Relaxed structures: I41md NbAs(103) on F-43m GaP(110)

3 cells of NbAs(103) on 4 of GaP(110), with [33-1] along [1-1-1]; the film is strained by +4.9% and −1.7% in the plane and −1.4% along its normal. The learned potential PET-MAD placed the film on the substrate, for up to three pairs of terminations. DFT then relaxed up to 6 Å on each side of the interface, with the rest of the substrate held and the rest of the film rigid, and the same atoms of each slab alone.

The interface (30 As, 40 Ga, 30 Nb and 40 P atoms), relaxed in r2SCAN+rVV10:
140
Lattice="7.6854 5.4344 0 -7.6854 5.4344 0 0 0 44.8" pbc="T T F"
P -0.006 1.202 7.188
P -3.849 6.637 7.188
P -0.006 6.637 7.188
P 3.837 6.637 7.188
Ga -1.927 2.338 7.788
Ga 1.916 2.338 7.788
Ga -1.927 7.773 7.788
Ga 1.915 7.773 7.788
Ga -0.001 0.001 9.238
Ga -3.843 5.435 9.238
Ga -0.001 5.435 9.238
Ga 3.842 5.435 9.238
P -5.766 4.078 9.323
P -1.923 4.078 9.323
P 1.919 4.078 9.323
P 5.762 4.078 9.323
P -0.001 1.336 11.215
P -3.843 6.77 11.215
P -0.001 6.77 11.215
P 3.842 6.77 11.215
Ga -1.92 2.704 11.252
Ga 1.922 2.704 11.252
Ga -1.92 8.138 11.252
Ga 1.922 8.138 11.252
Ga 0 0 13.151
P -5.764 4.076 13.151
P -1.921 4.076 13.151
P 1.921 4.076 13.151
P 5.764 4.076 13.151
Ga -3.843 5.434 13.151
Ga 0 5.434 13.151
Ga 3.843 5.434 13.151
P 0 1.359 15.072
Ga -1.921 2.717 15.072
Ga 1.921 2.717 15.072
P -3.843 6.793 15.072
P 0 6.793 15.072
P 3.843 6.793 15.072
Ga -1.921 8.152 15.072
Ga 1.921 8.152 15.072
Ga 0 0 16.994
P -5.764 4.076 16.994
P -1.921 4.076 16.994
P 1.921 4.076 16.994
P 5.764 4.076 16.994
Ga -3.843 5.434 16.994
Ga 0 5.434 16.994
Ga 3.843 5.434 16.994
P 0 1.359 18.915
Ga -1.921 2.717 18.915
Ga 1.921 2.717 18.915
P -3.843 6.793 18.915
P 0 6.793 18.915
P 3.843 6.793 18.915
Ga -1.921 8.152 18.915
Ga 1.921 8.152 18.915
Ga -0.012 0.007 20.85
P -1.906 4.091 20.838
P 1.897 4.091 20.82
Ga -3.868 5.407 20.802
Ga 3.844 5.407 20.797
Ga 0.01 5.463 20.849
P -1.915 9.492 20.857
P 1.899 9.495 20.872
P -3.926 6.893 22.601
Ga -1.905 2.699 22.743
P 3.869 6.825 22.661
P 0 1.33 22.816
Ga 1.837 2.78 22.766
P 0.025 6.756 22.822
Ga -1.896 8.076 22.761
Ga 1.947 8.14 22.822
Ga 3.888 5.25 24.321
P -2.078 4.216 24.548
Ga -3.972 5.585 24.458
Ga -0.032 10.589 24.553
P 1.924 4.08 24.71
P -1.935 9.306 24.73
Ga -0.015 5.465 24.861
P 1.969 9.382 24.899
As -3.462 7.095 26.453
As -3.103 3.548 26.553
As 4.256 5.56 26.702
As 0.01 7.165 26.835
As -0.018 0.088 27.032
As -0.02 3.47 27.128
Nb 2.579 7.422 27.137
Nb 2.524 3.562 27.195
Nb -5.069 5.271 27.216
Nb -1.841 8.991 27.513
Nb -1.765 5.424 27.77
Nb -1.793 1.752 27.889
As 2.196 1.753 29.02
As 2.196 5.419 28.994
As 2.199 9.008 29.091
As 5.479 5.307 29.631
Nb -7.294 5.386 29.638
As -2.213 7.244 29.579
Nb 0.384 7.197 29.579
As -2.201 3.623 29.675
Nb 0.404 3.584 29.673
Nb 3.64 3.575 30.285
Nb -4.018 5.411 30.302
Nb 3.67 7.196 30.296
As -0.025 1.769 31.542
As -0.025 5.392 31.542
As -0.025 9.015 31.542
As -4.441 3.583 32.175
Nb -1.831 3.581 32.214
As 3.244 5.395 32.175
Nb 5.855 5.393 32.214
As -4.441 7.206 32.175
Nb -1.831 7.204 32.214
Nb 1.411 3.582 32.824
Nb -6.275 5.394 32.824
Nb 1.411 7.205 32.824
As -2.227 1.767 34.109
As -2.227 5.39 34.109
As -2.227 9.013 34.109
As 0.977 1.768 34.68
As 0.977 5.391 34.68
As 0.976 9.014 34.68
Nb -4.049 3.58 34.789
Nb 3.637 5.391 34.789
Nb -4.049 7.203 34.789
Nb -0.852 3.58 35.509
Nb 6.834 5.392 35.509
Nb -0.852 7.203 35.509
As 3.048 3.578 36.719
As -4.638 5.39 36.719
As 3.048 7.201 36.719
Nb 1.332 1.766 37.119
Nb 1.332 5.389 37.119
Nb 1.332 9.012 37.119
Nb -2.954 3.579 37.393
Nb 4.731 5.39 37.393
Nb -2.954 7.202 37.393
As -1.103 1.767 37.651
As -1.103 5.39 37.651
As -1.103 9.013 37.651

The strained slab of I41md NbAs(103) alone (30 As and 30 Nb atoms), relaxed in r2SCAN+rVV10:
60
Lattice="7.6854 5.4344 0 -7.6854 5.4344 0 0 0 25.6" pbc="T T F"
As -3.374 3.607 7.182
As 4.311 5.418 7.182
As -3.374 7.229 7.182
As 0.049 3.606 7.735
As -7.637 5.418 7.735
As 0.049 7.229 7.735
Nb 2.654 3.606 8.023
Nb -5.031 5.418 8.023
Nb 2.654 7.229 8.023
Nb -1.801 1.795 8.435
Nb -1.802 5.418 8.435
Nb -1.801 9.041 8.435
As 2.165 1.795 9.798
As 2.165 5.418 9.798
As 2.165 9.041 9.798
As -2.234 3.607 10.329
As 5.452 5.418 10.329
As -2.234 7.23 10.329
Nb 0.351 3.606 10.371
Nb -7.335 5.418 10.371
Nb 0.351 7.229 10.371
Nb 3.631 3.607 11.011
Nb -4.054 5.418 11.011
Nb 3.631 7.23 11.011
As -0.068 1.794 12.265
As -0.068 5.417 12.265
As -0.068 9.039 12.265
As -4.484 3.608 12.898
Nb -1.874 3.606 12.936
As 3.201 5.419 12.898
Nb 5.811 5.417 12.936
As -4.484 7.231 12.898
Nb -1.874 7.229 12.936
Nb 1.368 3.607 13.547
Nb -6.318 5.418 13.547
Nb 1.367 7.23 13.547
As -2.271 1.792 14.832
As -2.271 5.415 14.832
As -2.271 9.038 14.832
As 0.933 1.792 15.402
As 0.933 5.415 15.402
As 0.933 9.038 15.402
Nb -4.092 3.604 15.512
Nb 3.593 5.416 15.512
Nb -4.092 7.228 15.512
Nb -0.895 3.605 16.232
Nb 6.79 5.417 16.232
Nb -0.895 7.228 16.232
As 3.005 3.603 17.441
As -4.681 5.414 17.441
As 3.005 7.226 17.441
Nb 1.289 1.791 17.841
Nb 1.289 5.414 17.841
Nb 1.289 9.037 17.841
Nb -2.997 3.603 18.116
Nb 4.688 5.415 18.116
Nb -2.997 7.226 18.116
As -1.146 1.792 18.374
As -1.146 5.414 18.374
As -1.146 9.037 18.374
